Relaxed structures: F-43m NbRuSb(110) on Fm-3m SrS(100)

2 cells of NbRuSb(110) on 3 of SrS(100), with [1-10] along [011]; the film is strained by +3.9% and −2.0% in the plane and −0.6% along its normal. The learned potential PET-MAD placed the film on the substrate, for up to three pairs of terminations. DFT then relaxed up to 6 Å on each side of the interface, with the rest of the substrate held and the rest of the film rigid, and the same atoms of each slab alone.

The interface (22 Nb, 22 Ru, 18 S, 22 Sb and 18 Sr atoms), relaxed in r2SCAN+rVV10:
102
Lattice="4.2603 0 0 0 12.7808 0 0 0 53.76" pbc="T T F"
S 0.004 0.003 7.067
Sr 2.134 2.133 7.113
S 0.004 4.264 7.067
Sr 2.134 6.393 7.113
S 0.004 8.524 7.067
Sr 2.134 10.653 7.113
Sr 0.005 0.004 10.055
S 2.133 2.134 10.07
Sr 0.005 4.264 10.055
S 2.133 6.395 10.07
Sr 0.005 8.524 10.055
S 2.133 10.655 10.07
S 0 0 13.077
Sr 2.13 2.13 13.077
S 0 4.26 13.077
Sr 2.13 6.39 13.077
S 0 8.521 13.077
Sr 2.13 10.651 13.077
Sr 0 0 16.089
S 2.13 2.13 16.089
Sr 0 4.26 16.089
S 2.13 6.39 16.089
Sr 0 8.521 16.089
S 2.13 10.651 16.089
Sr 2.129 10.626 18.949
S 4.259 0.039 19.026
S 4.259 8.471 19.09
Sr 2.129 2.095 19.154
Sr 2.129 6.422 19.196
S 4.259 4.252 19.296
S 2.128 10.657 21.692
Sr 4.257 12.579 22.013
Sr 4.258 8.757 22.198
S 2.127 1.866 22.343
Sr 4.256 4.15 22.329
S 2.127 6.647 22.376
Nb 2.124 1.005 24.897
Nb 2.124 7.08 24.915
Sb 2.123 10.566 24.907
Sb 2.124 4.089 25.045
Ru 4.253 12.276 25.078
Ru 4.254 5.747 25.219
Ru 2.123 8.988 27.089
Nb 4.253 10.599 27.062
Sb 4.254 1.017 27.165
Ru 2.123 2.559 27.183
Nb 4.254 4.179 27.188
Sb 4.253 7.45 27.172
Nb 2.123 0.981 29.3
Sb 2.123 4.188 29.314
Ru 4.253 5.804 29.309
Nb 2.123 7.403 29.285
Sb 2.123 10.557 29.265
Ru 4.253 12.172 29.29
Sb 4.252 0.988 31.45
Ru 2.123 2.599 31.448
Nb 4.254 4.196 31.445
Sb 4.252 7.378 31.45
Ru 2.123 8.99 31.448
Nb 4.254 10.586 31.445
Nb 2.124 1 33.606
Sb 2.122 4.183 33.611
Ru 4.253 5.795 33.609
Nb 2.124 7.391 33.606
Sb 2.122 10.574 33.611
Ru 4.253 12.185 33.609
Sb 4.252 0.988 35.772
Ru 2.123 2.599 35.77
Nb 4.254 4.196 35.767
Sb 4.252 7.378 35.772
Ru 2.123 8.99 35.77
Nb 4.254 10.586 35.767
Nb 2.124 1 37.929
Sb 2.122 4.183 37.933
Ru 4.253 5.795 37.931
Nb 2.124 7.391 37.929
Sb 2.122 10.574 37.933
Ru 4.253 12.185 37.931
Sb 4.252 0.988 40.094
Ru 2.123 2.599 40.092
Nb 4.254 4.196 40.09
Sb 4.252 7.378 40.094
Ru 2.123 8.99 40.092
Nb 4.254 10.586 40.09
Nb 2.125 0.985 42.22
Ru 4.251 5.786 42.22
Nb 2.125 7.375 42.22
Ru 4.251 12.176 42.22
Sb 2.122 4.165 42.278
Sb 2.122 10.556 42.278
Sb 4.253 0.988 44.35
Ru 2.121 2.54 44.427
Sb 4.253 7.378 44.35
Ru 2.121 8.931 44.427
Nb 4.253 4.198 44.472
Nb 4.253 10.588 44.472
Nb 2.124 0.921 46.431
Ru 4.256 5.794 46.386
Nb 2.124 7.312 46.431
Ru 4.256 12.185 46.386
Sb 2.123 4.068 46.725
Sb 2.123 10.458 46.725

The strained slab of F-43m NbRuSb(110) alone (22 Nb, 22 Ru and 22 Sb atoms), relaxed in r2SCAN+rVV10:
66
Lattice="4.2603 0 0 0 12.7808 0 0 0 35.84" pbc="T T F"
Sb 2.122 4.031 6.952
Sb 2.122 10.422 6.952
Nb 2.122 0.986 7.269
Ru 4.252 5.831 7.29
Nb 2.122 7.376 7.269
Ru 4.252 12.221 7.29
Nb 4.252 4.241 9.206
Nb 4.252 10.632 9.206
Sb 4.252 1.014 9.35
Ru 2.122 2.558 9.257
Sb 4.252 7.404 9.35
Ru 2.122 8.949 9.257
Sb 2.122 4.18 11.415
Sb 2.122 10.571 11.415
Nb 2.122 0.998 11.467
Ru 4.252 5.802 11.462
Nb 2.122 7.388 11.467
Ru 4.252 12.193 11.462
Sb 4.251 0.998 13.6
Ru 2.121 2.609 13.599
Nb 4.253 4.205 13.596
Sb 4.251 7.388 13.6
Ru 2.121 8.999 13.599
Nb 4.253 10.596 13.596
Nb 2.123 1.01 15.757
Sb 2.121 4.193 15.761
Ru 4.251 5.804 15.76
Nb 2.123 7.401 15.757
Sb 2.121 10.583 15.761
Ru 4.251 12.194 15.76
Sb 4.251 0.998 17.923
Ru 2.121 2.609 17.921
Nb 4.253 4.205 17.918
Sb 4.251 7.388 17.923
Ru 2.121 8.999 17.921
Nb 4.253 10.596 17.918
Nb 2.123 1.01 20.079
Sb 2.121 4.193 20.084
Ru 4.251 5.804 20.082
Nb 2.123 7.401 20.079
Sb 2.121 10.583 20.084
Ru 4.251 12.194 20.082
Sb 4.251 0.998 22.245
Ru 2.121 2.609 22.243
Nb 4.253 4.205 22.241
Sb 4.251 7.388 22.245
Ru 2.121 8.999 22.243
Nb 4.253 10.596 22.241
Nb 2.123 0.995 24.371
Sb 2.12 4.175 24.429
Ru 4.25 5.795 24.37
Nb 2.123 7.385 24.371
Sb 2.12 10.565 24.429
Ru 4.25 12.186 24.37
Sb 4.251 0.997 26.501
Sb 4.251 7.388 26.501
Ru 2.12 2.55 26.578
Nb 4.252 4.207 26.623
Ru 2.12 8.94 26.578
Nb 4.252 10.598 26.623
Ru 4.254 5.804 28.537
Ru 4.254 12.194 28.537
Nb 2.123 0.931 28.582
Nb 2.123 7.321 28.582
Sb 2.122 4.077 28.876
Sb 2.122 10.468 28.876
